Relaxed structures: P-3m1 Ag2F(01-11) on P42/mnm SnO2(100)

5 cells of Ag2F(01-11) on 6 of SnO2(100), with [1-213] along [001]; the film is strained by −0.1% and −1.7% in the plane and +1.3% along its normal. The learned potential PET-MAD placed the film on the substrate, for up to three pairs of terminations. DFT then relaxed up to 6 Å on each side of the interface, with the rest of the substrate held and the rest of the film rigid, and the same atoms of each slab alone.

The interface (50 Ag, 25 F, 96 O and 48 Sn atoms), relaxed in r2SCAN+rVV10:
219
Lattice="-6.4097 0 0 -3.2048 -14.2559 0 0 0 44.8" pbc="T T F"
O -6.411 -12.531 7.174
O -3.206 -12.531 7.174
O -6.411 -7.779 7.174
O -3.206 -7.779 7.174
O -6.411 -3.027 7.174
O -3.206 -3.027 7.174
Sn -8.013 -11.935 8.208
Sn -4.808 -11.935 8.208
Sn -8.013 -7.183 8.208
Sn -4.808 -7.183 8.208
Sn -4.808 -2.431 8.208
Sn -1.604 -2.431 8.208
O -6.41 -10.831 9.067
O -3.205 -10.831 9.067
O -6.41 -6.079 9.067
O -3.205 -6.079 9.067
O -6.41 -1.327 9.067
O -3.205 -1.327 9.067
O -8.013 -13.283 9.725
O -4.809 -13.283 9.725
O -8.013 -8.531 9.725
O -4.809 -8.531 9.725
O -4.809 -3.779 9.725
O -1.604 -3.779 9.725
Sn -6.411 -14.251 10.61
Sn -3.206 -14.251 10.61
Sn -6.411 -9.499 10.61
Sn -3.206 -9.499 10.61
Sn -6.411 -4.747 10.61
Sn -3.206 -4.747 10.61
O -8.013 -10.434 11.518
O -4.809 -10.434 11.518
O -4.809 -5.681 11.518
O -1.604 -5.681 11.518
O -4.809 -0.93 11.518
O -1.604 -0.93 11.518
O -6.41 -12.805 12.069
O -3.205 -12.805 12.069
O -6.41 -8.053 12.069
O -3.205 -8.053 12.069
O -6.41 -3.301 12.069
O -3.205 -3.301 12.069
Sn -8.012 -11.88 12.982
Sn -4.807 -11.88 12.982
Sn -4.807 -7.128 12.982
Sn -1.602 -7.128 12.982
Sn -4.807 -2.376 12.982
Sn -1.602 -2.376 12.982
O -6.41 -10.956 13.905
O -3.205 -10.956 13.905
O -6.41 -6.204 13.905
O -3.205 -6.204 13.905
O -6.41 -1.452 13.905
O -3.205 -1.452 13.905
O -8.012 -13.332 14.434
O -4.807 -13.332 14.434
O -8.012 -8.58 14.434
O -4.807 -8.58 14.434
O -4.807 -3.828 14.434
O -1.602 -3.828 14.434
Sn -6.41 -9.504 15.358
Sn -3.205 -9.504 15.358
Sn -6.41 -4.752 15.358
Sn -3.205 -4.752 15.358
Sn -3.205 0 15.358
Sn 0 0 15.358
O -8.012 -10.427 16.281
O -4.807 -10.427 16.281
O -4.807 -5.676 16.281
O -1.602 -5.676 16.281
O -4.807 -0.923 16.281
O -1.602 -0.923 16.281
O -6.41 -12.803 16.81
O -3.205 -12.803 16.81
O -6.41 -8.052 16.81
O -3.205 -8.052 16.81
O -6.41 -3.299 16.81
O -3.205 -3.299 16.81
Sn -8.012 -11.88 17.734
Sn -4.807 -11.88 17.734
Sn -4.807 -7.128 17.734
Sn -1.602 -7.128 17.734
Sn -4.807 -2.376 17.734
Sn -1.602 -2.376 17.734
O -6.41 -10.956 18.657
O -3.205 -10.956 18.657
O -6.41 -6.204 18.657
O -3.205 -6.204 18.657
O -6.41 -1.452 18.657
O -3.205 -1.452 18.657
O -8.012 -13.332 19.186
O -4.807 -13.332 19.186
O -8.012 -8.58 19.186
O -4.807 -8.58 19.186
O -4.807 -3.828 19.186
O -1.602 -3.828 19.186
Sn -6.41 -9.504 20.11
Sn -3.205 -9.504 20.11
Sn -6.41 -4.752 20.11
Sn -3.205 -4.752 20.11
Sn -3.205 0 20.11
Sn 0 0 20.11
O -8.013 -10.425 21.028
O -4.799 -10.424 21.032
O -4.814 -5.679 21.041
O -1.609 -5.679 21.039
O -4.808 -0.923 21.027
O -1.596 -0.929 21.023
O -6.385 -12.814 21.572
O -3.19 -12.815 21.58
O -6.426 -8.073 21.59
O -3.221 -8.061 21.578
O -6.408 -3.321 21.597
O -3.213 -3.312 21.584
Sn -7.999 -11.877 22.477
Sn -4.775 -11.872 22.489
Sn -4.83 -7.139 22.484
Sn -1.629 -7.143 22.481
Sn -4.811 -2.353 22.484
Sn -1.592 -2.364 22.477
O -6.391 -10.919 23.331
O -3.176 -10.915 23.422
O -6.454 -6.175 23.387
O -3.238 -6.186 23.405
O -6.399 -1.405 23.419
O -3.186 -1.424 23.363
O -7.922 -13.255 23.982
O -4.758 -13.246 24.019
O -8.009 -8.48 24.039
O -4.801 -8.48 24.028
O -4.869 -3.702 24.037
O -1.694 -3.721 24.018
Sn -6.386 -9.556 24.789
Sn -6.526 -4.759 24.816
Sn -3.113 -0.057 24.824
Sn -9.507 -14.226 24.924
Sn -3.347 -4.824 24.878
Sn -3.183 -9.534 24.986
O -4.848 -10.349 25.822
O -7.902 -10.314 25.87
O -5.002 -5.478 25.9
O -4.661 -0.768 25.891
O -1.508 -0.779 25.909
O -1.727 -5.339 25.979
F -3.034 -12.814 26.373
F -3.245 -8.137 26.486
Ag -7.386 -12.23 27.702
Ag -5.425 -7.429 27.711
F -4.589 -2.833 27.82
Ag -4.752 -13.055 27.897
Ag -7.646 -9.278 27.937
Ag -1.67 -6.606 27.9
Ag -0.584 -1.771 27.854
Ag -3.46 -0.778 27.934
Ag -6.087 -4.557 28.039
Ag -2.434 -3.769 27.952
Ag -5.107 -10.27 28.06
F -2.908 -10.934 28.197
F -3.856 -5.736 28.208
F -5.953 -1.395 30.09
F -3.48 -12.922 30.182
Ag -2.479 -8.132 30.245
Ag -7.655 -13.806 30.252
Ag -5.691 -11.866 30.295
Ag -8.314 -11.002 30.307
Ag -6.267 -9 30.311
F -4.678 -7.21 30.341
Ag -6.832 -6.184 30.325
Ag -3.066 -5.325 30.335
Ag -1.081 -3.304 30.318
Ag -3.758 -2.449 30.258
Ag -1.813 -0.483 30.256
F -4.092 -9.953 30.406
F -5.279 -4.292 30.38
Ag -8.944 -12.669 32.627
Ag -3.175 -9.818 32.627
Ag -3.816 -6.967 32.627
Ag -4.457 -4.115 32.627
Ag -5.098 -1.264 32.627
Ag -6.299 -13.469 32.703
F -4.741 -11.645 32.664
Ag -6.94 -10.618 32.703
F -5.382 -8.794 32.664
Ag -7.581 -7.767 32.703
F -6.023 -5.943 32.664
Ag -1.812 -4.916 32.703
F -6.664 -3.092 32.664
Ag -2.453 -2.064 32.703
F -0.895 -0.241 32.664
F -5.468 -13.303 35.011
Ag -3.882 -11.426 34.999
F -6.109 -10.452 35.011
Ag -4.523 -8.575 34.999
F -6.75 -7.6 35.011
Ag -5.164 -5.723 34.999
F -7.391 -4.749 35.011
Ag -5.805 -2.872 34.999
F -1.623 -1.898 35.011
Ag -0.036 -0.021 34.999
Ag -7.632 -12.307 35.083
Ag -8.273 -9.455 35.083
Ag -2.504 -6.604 35.083
Ag -3.145 -3.753 35.083
Ag -3.786 -0.902 35.083
Ag -8.255 -13.944 37.436
Ag -4.52 -13.06 37.367
Ag -8.896 -11.093 37.436
Ag -5.161 -10.209 37.367
Ag -3.127 -8.242 37.436
Ag -5.802 -7.357 37.367
Ag -3.768 -5.391 37.436
Ag -6.443 -4.506 37.367
Ag -4.409 -2.54 37.436
Ag -0.674 -1.655 37.367
F -6.704 -12.072 37.604
F -7.345 -9.221 37.604
F -1.577 -6.37 37.604
F -2.218 -3.519 37.604
F -2.859 -0.668 37.604

The strained slab of P-3m1 Ag2F(01-11) alone (50 Ag and 25 F atoms), relaxed in r2SCAN+rVV10:
75
Lattice="-6.4097 0 0 -3.2048 -14.2559 0 0 0 23.04" pbc="T T F"
F -8.563 -14.076 6.639
F -2.794 -11.225 6.64
F -3.436 -8.374 6.638
F -4.077 -5.523 6.638
F -4.718 -2.671 6.639
Ag -4.327 -13.085 6.84
Ag -6.998 -12.204 6.768
Ag -4.968 -10.234 6.84
Ag -7.639 -9.353 6.768
Ag -5.61 -7.383 6.84
Ag -1.872 -6.502 6.768
Ag -6.251 -4.532 6.84
Ag -2.513 -3.651 6.768
Ag -0.482 -1.681 6.84
Ag -3.153 -0.8 6.768
Ag -7.629 -13.85 9.113
Ag -8.27 -10.999 9.113
Ag -2.502 -8.148 9.114
Ag -3.143 -5.296 9.113
Ag -3.783 -2.445 9.113
F -3.4 -12.853 9.193
Ag -5.624 -11.875 9.186
F -4.041 -10.001 9.193
Ag -6.266 -9.024 9.186
F -4.682 -7.15 9.193
Ag -6.907 -6.173 9.186
F -5.324 -4.299 9.193
Ag -1.138 -3.321 9.186
F -5.964 -1.448 9.193
Ag -1.779 -0.47 9.186
Ag -8.947 -12.679 11.494
F -4.745 -11.656 11.531
Ag -3.179 -9.828 11.494
F -5.385 -8.805 11.531
Ag -3.82 -6.977 11.494
F -6.026 -5.953 11.531
Ag -4.461 -4.126 11.494
F -6.667 -3.102 11.531
Ag -5.102 -1.275 11.494
F -0.899 -0.251 11.531
Ag -6.302 -13.479 11.569
Ag -6.943 -10.628 11.569
Ag -7.584 -7.777 11.569
Ag -1.815 -4.926 11.569
Ag -2.456 -2.075 11.569
F -5.472 -13.313 13.878
Ag -7.635 -12.317 13.949
Ag -3.885 -11.436 13.866
F -6.113 -10.462 13.878
Ag -8.276 -9.466 13.949
Ag -4.526 -8.585 13.866
F -6.754 -7.611 13.878
Ag -2.507 -6.614 13.949
Ag -5.167 -5.734 13.866
F -7.395 -4.76 13.878
Ag -3.148 -3.763 13.949
Ag -5.808 -2.882 13.866
F -1.626 -1.908 13.878
Ag -3.789 -0.912 13.949
Ag -0.039 -0.031 13.866
Ag -4.523 -13.07 16.233
Ag -5.164 -10.219 16.233
Ag -5.805 -7.368 16.233
Ag -6.446 -4.517 16.233
Ag -0.677 -1.665 16.233
Ag -8.258 -13.955 16.303
Ag -8.899 -11.104 16.303
Ag -3.131 -8.252 16.303
Ag -3.772 -5.401 16.303
Ag -4.413 -2.55 16.303
F -6.708 -12.083 16.471
F -7.349 -9.231 16.471
F -1.58 -6.38 16.471
F -2.221 -3.529 16.471
F -2.862 -0.678 16.471
